Relaxed structures from a DFT study of the aqueous half-reaction [Ir(NH3)5(H2O)]⁴⁺ + e⁻ ⇌ [Ir(NH3)5(H2O)]³⁺

They can include metastable forms and fragments. Learned potentials proposed many of the starting structures.

A dissolved species (17 H, 1 Ir, 5 N and 1 O atoms, charge +4, doublet), relaxed in B3LYP-D4 in a continuum of water:
24
pbc="F F F"
Ir 0.1 -0.022 0.014
N -0.251 -2.003 -0.565
H -0.894 -2.067 -1.366
H -0.64 -2.594 0.18
H 0.629 -2.444 -0.866
N 0.551 0.469 -1.974
H -0.197 0.19 -2.623
H 0.724 1.47 -2.128
H 1.398 -0.031 -2.276
N -1.877 0.432 -0.286
H -2.482 -0.401 -0.318
H -2.238 1.016 0.485
H -2.041 0.969 -1.149
N -0.381 -0.539 1.989
H -1.058 -1.31 2.052
H 0.464 -0.841 2.494
H -0.776 0.245 2.525
N 0.41 1.978 0.563
H 0.206 2.639 -0.197
H 1.391 2.126 0.835
H -0.164 2.266 1.367
O 2.019 -0.437 0.353
H 2.769 0.119 0.057
H 2.337 -1.228 0.834

A dissolved species (17 H, 1 Ir, 5 N and 1 O atoms, charge +4, doublet), relaxed in B3LYP-D4 in a continuum of water:
24
pbc="F F F"
Ir 0.098 -0.024 0.018
N -0.269 -2.028 -0.478
H -1.186 -2.35 -0.142
H 0.434 -2.634 -0.033
H -0.234 -2.222 -1.486
N 0.516 0.388 -1.997
H 0 -0.22 -2.646
H 0.297 1.357 -2.262
H 1.517 0.251 -2.191
N -1.862 0.464 -0.34
H -2.379 -0.279 -0.832
H -2.382 0.69 0.519
H -1.923 1.3 -0.942
N -0.361 -0.463 2.013
H -1.26 -0.956 2.107
H 0.355 -1.087 2.41
H -0.407 0.362 2.624
N 0.425 1.982 0.537
H 0.125 2.634 -0.199
H 1.429 2.15 0.685
H -0.057 2.265 1.399
O 2.017 -0.451 0.352
H 2.525 -0.146 1.131
H 2.579 -0.984 -0.247

A dissolved species (17 H, 1 Ir, 5 N and 1 O atoms, charge +4, doublet), relaxed in B3LYP-D4 in a continuum of water:
24
pbc="F F F"
Ir 0.034 -0.108 0.048
N -1.634 -1.083 -0.787
H -1.375 -2.013 -1.143
H -2.39 -1.231 -0.107
H -2.044 -0.572 -1.579
N -0.576 1.67 -0.78
H -1.596 1.716 -0.91
H -0.157 1.834 -1.707
H -0.306 2.479 -0.2
N 1.737 0.833 0.856
H 1.676 0.951 1.875
H 1.912 1.765 0.461
H 2.584 0.277 0.678
N 1.101 -0.505 -1.702
H 1.868 0.158 -1.873
H 1.525 -1.441 -1.62
H 0.511 -0.52 -2.544
N -1.095 0.477 1.705
H -2.096 0.59 1.496
H -1.02 -0.253 2.429
H -0.767 1.354 2.129
O 0.605 -1.814 0.911
H 1.415 -1.919 1.451
H 0.088 -2.646 0.916

A dissolved species (17 H, 1 Ir, 5 N and 1 O atoms, charge +4, doublet), relaxed in B3LYP-D4 in a continuum of water:
24
pbc="F F F"
Ir -0.066 -0.043 -0.063
N 1.418 -1.354 -0.744
H 2.05 -0.945 -1.443
H 0.984 -2.178 -1.181
H 2.009 -1.709 0.02
N 0.462 1.359 -1.526
H -0.282 1.426 -2.234
H 1.331 1.134 -2.024
H 0.578 2.304 -1.138
N -0.567 -1.428 1.429
H 0.262 -1.865 1.854
H -1.118 -1.026 2.197
H -1.126 -2.194 1.028
N 1.297 0.822 1.201
H 1.142 1.84 1.268
H 1.237 0.467 2.165
H 2.269 0.7 0.884
N -1.542 1.268 0.64
H -1.23 2.248 0.651
H -1.869 1.051 1.589
H -2.366 1.232 0.025
O -1.383 -0.878 -1.303
H -2.298 -1.131 -1.06
H -1.193 -1.103 -2.237

A dissolved species (17 H, 1 Ir, 5 N and 1 O atoms, charge +4, doublet), relaxed in B3LYP-D4 in a continuum of water:
24
pbc="F F F"
Ir 0.061 0.062 -0.057
N -1.642 0.409 -1.232
H -2.445 0.74 -0.683
H -1.956 -0.427 -1.741
H -1.449 1.13 -1.941
N -1.062 -1.243 1.054
H -1.813 -0.779 1.583
H -0.5 -1.786 1.724
H -1.527 -1.938 0.448
N 1.733 -0.28 1.158
H 2.358 0.536 1.133
H 2.294 -1.094 0.88
H 1.476 -0.417 2.145
N 0.628 -1.524 -1.306
H -0.169 -2.108 -1.591
H 1.042 -1.155 -2.173
H 1.322 -2.155 -0.887
N -0.523 1.619 1.218
H -0.436 1.362 2.211
H 0.082 2.439 1.075
H -1.491 1.934 1.075
O 1.141 1.326 -1.156
H 0.823 2.198 -1.47
H 2.053 1.153 -1.467

A dissolved species (17 H, 1 Ir, 5 N and 1 O atoms, charge +4, doublet), relaxed in B3LYP-D4 in a continuum of water:
24
pbc="F F F"
Ir 0.019 0.041 0.093
N 1.061 -1.677 0.683
H 0.466 -2.51 0.768
H 1.82 -1.917 0.032
H 1.501 -1.529 1.602
N -1.035 1.724 -0.576
H -1.213 2.367 0.208
H -1.955 1.482 -0.968
H -0.532 2.259 -1.295
N -0.387 -0.903 -1.68
H -0.776 -0.27 -2.393
H -1.037 -1.694 -1.578
H 0.477 -1.292 -2.091
N -1.737 -0.754 0.916
H -1.998 -0.227 1.76
H -1.659 -1.741 1.193
H -2.537 -0.687 0.272
N 1.76 0.878 -0.734
H 2.616 0.466 -0.341
H 1.82 0.767 -1.754
H 1.806 1.888 -0.546
O 0.437 0.941 1.821
H 0.758 1.862 1.907
H 0.327 0.526 2.702

A dissolved species with 12 outer waters (41 H, 1 Ir, 5 N and 13 O atoms, charge +4, doublet), relaxed in B3LYP-D4 in a continuum of water:
60
pbc="F F F"
Ir 0.001 0.051 -0.42
N -0.421 -1.889 -1.106
H -1.432 -2.093 -1.111
H 0.037 -2.603 -0.517
H -0.064 -2.035 -2.061
N 0.551 0.639 -2.35
H 0.725 -0.162 -2.975
H -0.157 1.255 -2.778
H 1.423 1.19 -2.287
N -1.95 0.59 -0.775
H -2.558 -0.234 -0.943
H -2.353 1.129 0.01
H -2.01 1.196 -1.616
N -0.601 -0.502 1.507
H -1.539 -0.939 1.537
H 0.055 -1.191 1.917
H -0.63 0.295 2.149
N 0.45 1.986 0.241
H -0.254 2.693 -0.03
H 1.34 2.277 -0.193
H 0.574 2.038 1.263
O 1.875 -0.452 -0.066
H 2.324 -0.224 0.837
H 2.359 -1.208 -0.583
O 1.31 -3.819 0.373
H 1.389 -3.386 1.258
H 1.278 -4.773 0.536
O -3.272 -1.739 1.842
H -3.926 -1.157 2.262
H -3.276 -2.548 2.377
O 2.882 -2.432 -1.267
H 3.838 -2.575 -1.181
H 2.432 -3.116 -0.699
O 2.825 0.029 2.227
H 2.296 0.769 2.627
H 3.761 0.266 2.314
O -1.623 2.572 -2.867
H -1.699 3.221 -2.129
H -2.331 2.788 -3.492
O 1.313 -1.946 -3.518
H 2.009 -2.234 -2.889
H 1.388 -2.525 -4.291
O 1.407 -2.319 2.648
H 1.355 -2.666 3.551
H 2.066 -1.591 2.67
O -3.34 -1.929 -0.884
H -3.491 -1.96 0.089
H -4.183 -2.155 -1.305
O 1.161 1.956 3.135
H 1.555 2.776 3.474
H 0.569 1.65 3.841
O -1.659 3.945 -0.504
H -1.628 4.893 -0.304
H -2.238 3.538 0.18
O 2.797 2.358 -1.529
H 3.01 3.189 -1.981
H 3.656 1.96 -1.317
O -2.959 2.353 1.346
H -3.904 2.44 1.548
H -2.515 2.359 2.209
